Relaxed crystal structures

V3Si (P42/n), relaxed in r2SCAN:
{"group": "P4_2/n", "origin": 2, "cell": {"a": 9.393, "c": 4.843}, "sites": [["V", "8g", 0.0363, 0.5573, 0.2372], ["V", "8g", 0.0992, 0.2334, 0.0309], ["V", "8g", 0.1558, 0.6703, 0.7226], ["Si", "8g", 0.0449, 0.2225, 0.5342]]}

V3Si (P42/n), no spin, relaxed in r2SCAN:
{"group": "P4_2/n", "origin": 2, "cell": {"a": 9.376, "c": 4.859}, "sites": [["V", "8g", 0.0357, 0.5568, 0.2362], ["V", "8g", 0.0984, 0.233, 0.032], ["V", "8g", 0.1545, 0.6689, 0.7197], ["Si", "8g", 0.0452, 0.2225, 0.5352]]}
